Relaxed structures: P-6m2 WN(10-10) on Pbam PbZrO3(001)

8 cells of WN(10-10) on 1 of PbZrO3(001), with [1-210] along [100]; the film is strained by +3.4% and +2.2% in the plane and −1.8% along its normal. The learned potential PET-MAD placed the film on the substrate, for up to three pairs of terminations. DFT then relaxed up to 6 Å on each side of the interface, with the rest of the substrate held and the rest of the film rigid, and the same atoms of each slab alone.

The interface (40 N, 72 O, 24 Pb, 40 W and 24 Zr atoms), relaxed in r2SCAN+rVV10:
200
Lattice="5.8805 0 0 0 11.8044 0 0 0 50.4" pbc="T T F"
Pb 0.816 1.592 7.644
Pb 3.759 4.315 7.643
O 4.185 7.847 7.948
O 1.24 9.854 7.947
Pb 1.85 7.668 7.986
Pb 4.792 10.034 7.981
O 4.606 2.264 8.111
O 1.671 3.641 8.11
O 0.28 0.316 9.537
O 3.228 5.578 9.542
O 0.258 6.092 9.779
O 3.192 11.617 9.775
Zr 4.489 7.271 9.914
Zr 1.544 10.436 9.912
Zr 4.364 1.495 10.048
Zr 1.427 4.406 10.047
O 2.529 8.52 10.053
O 5.467 9.186 10.052
O 2.973 2.888 10.554
O 0.034 3.013 10.552
Pb 1.242 1.543 12.035
Pb 4.179 4.365 12.035
O 4.12 7.146 11.977
Pb 1.685 7.46 12.045
Pb 4.629 10.252 12.047
O 1.182 10.557 11.976
O 4.71 1.018 12.056
O 1.774 4.884 12.058
O 0.182 2.816 13.819
O 3.122 3.086 13.819
O 2.759 8.718 13.819
O 5.699 8.989 13.819
Zr 4.36 1.469 14.084
Zr 1.42 4.433 14.084
Zr 4.46 7.371 14.084
Zr 1.52 10.335 14.084
O 2.94 0 14.264
O 0 5.902 14.264
O 0 0 14.471
O 2.94 5.902 14.471
Pb 1.189 1.45 16.129
O 4.562 1.858 16.129
O 1.622 4.045 16.129
Pb 4.129 4.452 16.129
Pb 1.752 7.352 16.129
O 4.259 7.76 16.129
O 1.319 9.947 16.129
Pb 4.692 10.354 16.129
O 0 0 17.787
O 2.94 5.902 17.787
O 2.94 0 17.994
O 0 5.902 17.994
Zr 4.36 1.469 18.174
Zr 1.42 4.433 18.174
Zr 4.46 7.371 18.174
Zr 1.52 10.335 18.174
O 0.182 2.816 18.44
O 3.122 3.086 18.44
O 2.759 8.718 18.44
O 5.699 8.989 18.44
O 4.705 1.11 20.226
Pb 1.231 1.52 20.226
Pb 4.172 4.382 20.226
O 1.764 4.792 20.226
O 4.116 7.013 20.226
Pb 1.709 7.422 20.226
Pb 4.649 10.284 20.226
O 1.176 10.694 20.226
O 0.182 2.816 22.012
O 3.122 3.086 22.012
O 2.759 8.718 22.012
O 5.699 8.989 22.012
Zr 4.36 1.469 22.277
Zr 1.42 4.433 22.277
Zr 4.46 7.371 22.277
Zr 1.52 10.335 22.277
O 2.94 0 22.457
O 0 5.902 22.457
O 0 0 22.664
O 2.94 5.902 22.664
Pb 1.189 1.45 24.322
O 4.562 1.858 24.322
O 1.622 4.045 24.322
Pb 4.129 4.452 24.322
Pb 1.752 7.352 24.322
O 4.259 7.76 24.322
O 1.319 9.947 24.322
Pb 4.692 10.354 24.322
O 0 0 25.98
O 2.94 5.902 25.98
O 2.939 0.001 26.124
O 5.879 5.901 26.124
Zr 4.359 1.454 26.369
Zr 1.419 4.448 26.369
Zr 4.462 7.359 26.369
Zr 1.522 10.348 26.369
O 0.136 2.848 26.67
O 3.077 3.054 26.67
O 2.802 8.749 26.666
O 5.743 8.958 26.666
O 4.619 1.008 28.412
Pb 1.296 1.571 28.413
Pb 4.237 4.331 28.412
O 1.679 4.894 28.412
O 4.192 6.912 28.414
Pb 1.661 7.469 28.421
Pb 4.602 10.237 28.42
O 1.251 10.794 28.414
O 0.037 2.928 29.99
O 2.977 2.974 29.99
O 2.911 8.834 29.998
O 5.851 8.873 29.999
Zr 4.389 1.51 30.403
Zr 1.45 4.392 30.403
Zr 4.453 7.409 30.405
Zr 1.513 10.297 30.405
O 5.874 5.903 30.905
O 2.935 11.803 30.905
O 5.872 0.005 30.958
O 2.932 5.896 30.958
N 4.413 1.547 32.574
N 1.571 1.67 32.625
N 4.511 4.231 32.624
N 1.473 4.355 32.574
N 4.408 7.446 32.575
N 1.553 7.573 32.625
N 4.494 10.133 32.624
N 1.468 10.26 32.575
W 2.789 6.027 33.032
W 5.73 11.68 33.031
W 2.797 0.123 33.051
W 5.738 5.779 33.05
W 0.07 2.877 33.364
W 3.011 3.025 33.364
W 0.061 8.782 33.363
W 3.002 8.925 33.364
N 5.736 1.141 34.716
N 2.796 4.76 34.716
N 5.737 7.047 34.723
N 2.797 10.659 34.723
N 2.962 1.446 34.868
N 0.022 4.455 34.869
N 2.957 7.352 34.871
N 0.017 10.353 34.872
W 1.399 0.105 35.573
W 4.621 2.784 35.626
W 1.679 3.118 35.626
W 4.339 5.797 35.572
W 1.403 6.007 35.576
W 4.614 8.688 35.628
W 1.673 9.018 35.629
W 4.342 11.699 35.575
N 1.497 1.476 37.26
N 4.437 1.476 37.26
N 1.497 4.427 37.26
N 4.437 4.427 37.26
N 1.497 7.378 37.26
N 4.437 7.378 37.26
N 1.497 10.329 37.26
N 4.437 10.329 37.26
W 0.027 -0.001 38.055
W 2.968 -0.001 38.055
W 0.027 2.95 38.055
W 2.968 2.95 38.055
W 0.027 5.901 38.055
W 2.968 5.901 38.055
W 0.027 8.852 38.055
W 2.968 8.852 38.055
N 0.028 1.477 39.663
N 2.968 1.477 39.663
N 0.028 4.428 39.663
N 2.968 4.428 39.663
N 0.028 7.379 39.663
N 2.968 7.379 39.663
N 0.028 10.331 39.663
N 2.968 10.331 39.663
W 1.497 -0.001 40.502
W 4.437 -0.001 40.502
W 1.497 2.951 40.502
W 4.437 2.951 40.502
W 1.497 5.902 40.502
W 4.437 5.902 40.502
W 1.497 8.853 40.502
W 4.437 8.853 40.502
N 1.501 1.475 42.133
N 4.441 1.475 42.133
N 1.501 4.426 42.133
N 4.441 4.426 42.133
N 1.501 7.377 42.133
N 4.441 7.377 42.133
N 1.501 10.328 42.133
N 4.441 10.328 42.133
W 0.029 2.949 42.784
W 2.969 2.949 42.784
W 0.029 5.9 42.784
W 2.969 5.9 42.784
W 0.029 8.851 42.784
W 2.969 8.851 42.784
W 0.029 11.802 42.784
W 2.969 11.802 42.784

The strained slab of P-6m2 WN(10-10) alone (40 N and 40 W atoms), relaxed in r2SCAN+rVV10:
80
Lattice="5.8805 0 0 0 11.8044 0 0 0 24" pbc="T T F"
N 1.469 1.477 6.874
N 4.41 1.478 6.874
N 1.469 4.429 6.874
N 4.409 4.428 6.874
N 1.469 7.379 6.874
N 4.409 7.38 6.874
N 1.469 10.331 6.874
N 4.41 10.331 6.874
W 2.937 0.003 7.56
W 5.878 0.003 7.56
W 2.933 2.954 7.56
W 5.873 2.955 7.56
W 0.001 5.904 7.56
W 2.94 5.906 7.56
W 2.934 8.857 7.56
W 5.873 8.856 7.56
N 2.939 1.481 9.193
N 5.879 1.484 9.193
N 2.939 4.432 9.192
N 5.879 4.432 9.193
N 2.939 7.384 9.193
N 5.88 7.382 9.193
N 2.939 10.335 9.193
N 5.879 10.335 9.193
W 1.469 0.003 9.942
W 4.41 0.004 9.942
W 1.471 2.954 9.942
W 4.409 2.956 9.942
W 1.471 5.905 9.942
W 4.409 5.907 9.942
W 1.469 8.856 9.942
W 4.411 8.858 9.942
N 1.468 1.479 11.581
N 4.409 1.479 11.581
N 1.468 4.43 11.581
N 4.409 4.43 11.581
N 1.468 7.381 11.581
N 4.409 7.381 11.581
N 1.468 10.332 11.581
N 4.409 10.332 11.581
W 2.939 0.002 12.376
W 5.879 0.002 12.376
W 2.939 2.953 12.376
W 5.879 2.953 12.376
W 2.939 5.904 12.376
W 5.879 5.904 12.376
W 2.939 8.855 12.376
W 5.879 8.855 12.376
N 2.94 1.48 13.984
N 5.88 1.48 13.984
N 2.94 4.431 13.984
N 5.88 4.431 13.984
N 2.94 7.382 13.984
N 5.88 7.382 13.984
N 2.94 10.334 13.984
N 5.88 10.334 13.984
W 1.468 0.003 14.823
W 4.409 0.003 14.823
W 1.468 2.954 14.823
W 4.409 2.954 14.823
W 1.468 5.905 14.823
W 4.409 5.905 14.823
W 1.468 8.856 14.823
W 4.409 8.856 14.823
N 1.472 1.478 16.454
N 4.412 1.478 16.454
N 1.472 4.429 16.454
N 4.412 4.429 16.454
N 1.472 7.38 16.454
N 4.412 7.38 16.454
N 1.472 10.331 16.454
N 4.412 10.331 16.454
W 0.001 0.001 17.105
W 2.941 0.001 17.105
W 0.001 2.952 17.105
W 2.941 2.952 17.105
W 0.001 5.903 17.105
W 2.941 5.903 17.105
W 0.001 8.854 17.105
W 2.941 8.854 17.105

The interface (40 N, 72 O, 24 Pb, 40 W and 24 Zr atoms), relaxed in r2SCAN+rVV10:
200
Lattice="5.8805 0 0 0 11.8044 0 0 0 48" pbc="T T F"
Pb 1.123 1.361 6.553
Pb 4.069 4.543 6.561
Pb 1.805 7.257 6.569
Pb 4.75 10.448 6.568
O 4.814 0.945 6.692
O 1.878 4.953 6.693
O 3.997 6.843 6.694
O 1.06 10.867 6.694
O 0.334 2.697 8.373
O 3.272 3.201 8.372
O 2.614 8.608 8.373
O 5.556 9.095 8.368
Zr 4.384 1.483 8.659
Zr 1.443 4.419 8.659
O 5.875 5.896 8.726
Zr 4.435 7.383 8.658
Zr 1.496 10.324 8.659
O 2.944 11.802 8.729
O 2.935 5.903 9.197
O 5.878 11.8 9.198
Pb 1.174 1.439 10.733
O 4.551 1.85 10.721
O 1.608 4.05 10.721
Pb 4.113 4.468 10.734
Pb 1.763 7.347 10.735
O 4.275 7.749 10.721
O 1.337 9.956 10.721
Pb 4.701 10.369 10.736
O 0 0 12.385
O 2.94 5.902 12.385
O 2.94 0 12.592
O 0 5.902 12.592
Zr 4.36 1.469 12.773
Zr 1.42 4.433 12.773
Zr 4.46 7.371 12.773
Zr 1.52 10.335 12.773
O 0.182 2.816 13.038
O 3.122 3.086 13.038
O 2.759 8.718 13.038
O 5.699 8.989 13.038
O 4.705 1.11 14.824
Pb 1.231 1.52 14.824
Pb 4.172 4.382 14.824
O 1.764 4.792 14.824
O 4.116 7.013 14.824
Pb 1.709 7.422 14.824
Pb 4.649 10.284 14.824
O 1.176 10.694 14.824
O 0.182 2.816 16.61
O 3.122 3.086 16.61
O 2.759 8.718 16.61
O 5.699 8.989 16.61
Zr 4.36 1.469 16.875
Zr 1.42 4.433 16.875
Zr 4.46 7.371 16.875
Zr 1.52 10.335 16.875
O 2.94 0 17.056
O 0 5.902 17.056
O 0 0 17.263
O 2.94 5.902 17.263
Pb 1.189 1.45 18.92
O 4.562 1.858 18.92
O 1.622 4.045 18.92
Pb 4.129 4.452 18.92
Pb 1.752 7.352 18.92
O 4.259 7.76 18.92
O 1.319 9.947 18.92
Pb 4.692 10.354 18.92
O 0 0 20.578
O 2.94 5.902 20.578
O 2.94 0 20.785
O 0 5.902 20.785
Zr 4.36 1.469 20.966
Zr 1.42 4.433 20.966
Zr 4.46 7.371 20.966
Zr 1.52 10.335 20.966
O 0.182 2.816 21.231
O 3.122 3.086 21.231
O 2.759 8.718 21.231
O 5.699 8.989 21.231
O 4.705 1.11 23.017
Pb 1.231 1.52 23.017
Pb 4.172 4.382 23.017
O 1.764 4.792 23.017
O 4.116 7.013 23.017
Pb 1.709 7.422 23.017
Pb 4.649 10.284 23.017
O 1.176 10.694 23.017
O 0.152 2.845 24.751
O 3.092 3.056 24.75
O 2.786 8.746 24.754
O 5.726 8.961 24.754
Zr 4.383 1.493 25.069
Zr 1.443 4.409 25.069
Zr 4.442 7.394 25.069
Zr 1.501 10.312 25.069
O 2.938 0.002 25.316
O 5.879 5.9 25.315
O 5.879 0 25.474
O 2.94 5.901 25.472
Pb 1.355 1.363 27.101
O 4.504 1.963 27.104
O 1.565 3.937 27.104
Pb 4.295 4.539 27.102
Pb 1.624 7.27 27.107
O 4.293 7.858 27.106
O 1.353 9.849 27.106
Pb 4.563 10.436 27.106
O 2.945 0 28.64
O 0.006 5.901 28.641
O 0.005 0.004 28.685
O 2.945 5.896 28.687
Zr 4.379 1.448 29.088
Zr 1.439 4.452 29.088
Zr 4.471 7.344 29.089
Zr 1.53 10.362 29.089
O 5.876 2.945 29.624
O 2.934 2.954 29.624
O 2.931 8.854 29.621
O 5.872 8.85 29.622
N 1.566 1.279 31.309
N 4.418 1.405 31.263
N 1.477 4.495 31.264
N 4.505 4.62 31.311
N 1.558 7.179 31.311
N 4.403 7.306 31.261
N 1.463 10.399 31.261
N 4.498 10.525 31.311
W 2.799 2.829 31.732
W 5.739 3.071 31.732
W 2.787 8.726 31.727
W 5.727 8.979 31.727
W 0.065 0.072 32.047
W 3.005 5.828 32.048
W 0.065 5.974 32.054
W 3.005 11.731 32.053
N 5.739 1.803 33.409
N 2.799 4.095 33.41
N 5.731 7.71 33.406
N 2.791 9.995 33.406
N 2.959 1.502 33.558
N 0.018 4.396 33.557
N 2.956 7.402 33.558
N 0.016 10.302 33.558
W 4.616 0.163 34.316
W 1.401 2.846 34.262
W 4.342 3.053 34.263
W 1.678 5.736 34.315
W 4.613 6.067 34.315
W 1.396 8.746 34.261
W 4.337 8.958 34.261
W 1.673 11.637 34.315
N 1.496 1.475 35.948
N 4.436 1.475 35.948
N 1.496 4.426 35.948
N 4.436 4.426 35.948
N 1.496 7.377 35.948
N 4.436 7.377 35.948
N 1.496 10.328 35.948
N 4.436 10.328 35.948
W 0.026 2.949 36.742
W 2.966 2.949 36.742
W 0.026 5.9 36.742
W 2.966 5.9 36.742
W 0.026 8.851 36.742
W 2.966 8.851 36.742
W 0.026 11.802 36.742
W 2.966 11.802 36.742
N 0.027 1.476 38.351
N 2.967 1.476 38.351
N 0.027 4.427 38.351
N 2.967 4.427 38.351
N 0.027 7.378 38.351
N 2.967 7.378 38.351
N 0.027 10.329 38.351
N 2.967 10.329 38.351
W 1.496 2.95 39.19
W 4.436 2.95 39.19
W 1.496 5.901 39.19
W 4.436 5.901 39.19
W 1.496 8.852 39.19
W 4.436 8.852 39.19
W 1.496 11.803 39.19
W 4.436 11.803 39.19
N 1.499 1.474 40.821
N 4.439 1.474 40.821
N 1.499 4.425 40.821
N 4.439 4.425 40.821
N 1.499 7.376 40.821
N 4.439 7.376 40.821
N 1.499 10.327 40.821
N 4.439 10.327 40.821
W 0.028 2.948 41.471
W 2.968 2.948 41.471
W 0.028 5.899 41.471
W 2.968 5.899 41.471
W 0.028 8.85 41.471
W 2.968 8.85 41.471
W 0.028 11.801 41.471
W 2.968 11.801 41.471

The interface (40 N, 72 O, 24 Pb, 40 W and 24 Zr atoms), relaxed in r2SCAN+rVV10:
200
Lattice="5.8805 0 0 0 11.8044 0 0 0 50.4" pbc="T T F"
O 0.055 2.835 7.421
O 2.994 3.064 7.423
O 2.888 8.742 7.419
O 5.832 8.959 7.409
O 2.938 0.002 7.696
Zr 4.312 1.585 7.723
Zr 1.372 4.317 7.725
O 5.872 5.895 7.701
Zr 4.505 7.492 7.723
Zr 1.564 10.216 7.726
O 2.937 5.903 8.006
O 0.001 11.802 8.006
Pb 1.255 1.322 9.521
Pb 4.201 4.589 9.518
Pb 1.68 7.224 9.53
Pb 4.617 10.495 9.537
O 4.401 1.775 9.663
O 1.453 4.12 9.664
O 4.426 7.681 9.663
O 1.484 10.019 9.665
O 0.002 0 11.26
O 2.937 5.905 11.257
O 5.878 5.901 11.599
O 2.945 11.802 11.596
Zr 4.368 1.481 11.739
Zr 1.427 4.426 11.738
Zr 4.452 7.381 11.738
Zr 1.513 10.328 11.739
O 0.182 2.816 11.996
O 3.122 3.086 11.996
O 2.759 8.718 11.996
O 5.699 8.989 11.996
O 4.705 1.11 13.782
Pb 1.231 1.52 13.782
Pb 4.172 4.382 13.782
O 1.764 4.792 13.782
O 4.116 7.013 13.782
Pb 1.709 7.422 13.782
Pb 4.649 10.284 13.782
O 1.176 10.694 13.782
O 0.182 2.816 15.568
O 3.122 3.086 15.568
O 2.759 8.718 15.568
O 5.699 8.989 15.568
Zr 4.36 1.469 15.833
Zr 1.42 4.433 15.833
Zr 4.46 7.371 15.833
Zr 1.52 10.335 15.833
O 2.94 0 16.014
O 0 5.902 16.014
O 0 0 16.221
O 2.94 5.902 16.221
Pb 1.189 1.45 17.878
O 4.562 1.858 17.878
O 1.622 4.045 17.878
Pb 4.129 4.452 17.878
Pb 1.752 7.352 17.878
O 4.259 7.76 17.878
O 1.319 9.947 17.878
Pb 4.692 10.354 17.878
O 0 0 19.536
O 2.94 5.902 19.536
O 2.94 0 19.743
O 0 5.902 19.743
Zr 4.36 1.469 19.924
Zr 1.42 4.433 19.924
Zr 4.46 7.371 19.924
Zr 1.52 10.335 19.924
O 0.182 2.816 20.189
O 3.122 3.086 20.189
O 2.759 8.718 20.189
O 5.699 8.989 20.189
O 4.705 1.11 21.975
Pb 1.231 1.52 21.975
Pb 4.172 4.382 21.975
O 1.764 4.792 21.975
O 4.116 7.013 21.975
Pb 1.709 7.422 21.975
Pb 4.649 10.284 21.975
O 1.176 10.694 21.975
O 0.182 2.816 23.761
O 3.122 3.086 23.761
O 2.759 8.718 23.761
O 5.699 8.989 23.761
Zr 4.36 1.469 24.026
Zr 1.42 4.433 24.026
Zr 4.46 7.371 24.026
Zr 1.52 10.335 24.026
O 2.94 0 24.206
O 0 5.902 24.206
O 0 0 24.413
O 2.94 5.902 24.413
Pb 1.156 1.451 26.07
O 4.571 1.843 26.077
O 1.631 4.059 26.077
Pb 4.096 4.45 26.07
Pb 1.786 7.353 26.069
O 4.251 7.745 26.076
O 1.311 9.961 26.076
Pb 4.726 10.353 26.069
O 2.939 5.903 27.695
O 5.88 11.803 27.694
O 2.939 0.002 28.103
Zr 4.373 1.496 28.147
Zr 1.433 4.405 28.147
O 5.88 5.899 28.103
Zr 4.45 7.398 28.146
Zr 1.51 10.308 28.146
O 0.304 2.712 28.363
O 3.244 3.19 28.362
O 2.642 8.617 28.363
O 5.582 9.089 28.363
O 4.806 1.037 30.125
Pb 1.171 1.308 30.141
Pb 4.111 4.593 30.141
O 1.866 4.864 30.124
O 4.019 6.939 30.124
Pb 1.774 7.21 30.14
Pb 4.714 10.495 30.141
O 1.079 10.766 30.124
N 0.019 2.945 32.688
N 2.959 2.952 32.688
N 0.004 5.9 32.7
N 2.945 5.899 32.717
N 2.93 8.848 32.688
N 5.871 8.854 32.688
N 0.004 11.802 32.717
N 2.945 11.802 32.7
W 4.407 1.476 33.325
W 1.466 4.42 33.325
W 4.423 7.379 33.325
W 1.482 10.322 33.326
W 1.472 1.469 33.41
W 4.41 4.427 33.409
W 1.479 7.371 33.41
W 4.419 10.329 33.41
N 4.414 0.105 35.001
N 4.418 2.838 34.996
N 1.478 3.057 34.996
N 1.474 5.79 35.001
N 4.417 6.008 35.001
N 4.413 8.74 34.997
N 1.473 8.96 34.997
N 1.476 11.692 35.001
W 0.099 1.474 35.736
W 2.859 1.473 35.737
W 3.039 4.423 35.736
W 5.799 4.425 35.737
W 0.093 7.375 35.737
W 2.852 7.377 35.736
W 3.033 10.327 35.737
W 5.792 10.325 35.736
N 0.005 2.947 37.387
N 2.945 2.947 37.387
N 0.005 5.898 37.387
N 2.945 5.898 37.387
N 0.005 8.849 37.387
N 2.945 8.849 37.387
N 0.005 11.8 37.387
N 2.945 11.8 37.387
W 1.476 1.47 38.181
W 4.416 1.47 38.181
W 1.476 4.421 38.181
W 4.416 4.421 38.181
W 1.476 7.372 38.181
W 4.416 7.372 38.181
W 1.476 10.323 38.181
W 4.416 10.323 38.181
N 1.476 2.948 39.79
N 4.416 2.948 39.79
N 1.476 5.899 39.79
N 4.416 5.899 39.79
N 1.476 8.85 39.79
N 4.416 8.85 39.79
N 1.476 11.801 39.79
N 4.416 11.801 39.79
W 0.005 1.47 40.629
W 2.945 1.47 40.629
W 0.005 4.421 40.629
W 2.945 4.421 40.629
W 0.005 7.372 40.629
W 2.945 7.372 40.629
W 0.005 10.323 40.629
W 2.945 10.323 40.629
N 0.009 2.946 42.26
N 2.949 2.946 42.26
N 0.009 5.897 42.26
N 2.949 5.897 42.26
N 0.009 8.848 42.26
N 2.949 8.848 42.26
N 0.009 11.799 42.26
N 2.949 11.799 42.26
W 1.477 1.469 42.911
W 4.418 1.469 42.911
W 1.477 4.42 42.911
W 4.418 4.42 42.911
W 1.477 7.371 42.911
W 4.418 7.371 42.911
W 1.477 10.322 42.911
W 4.418 10.322 42.911
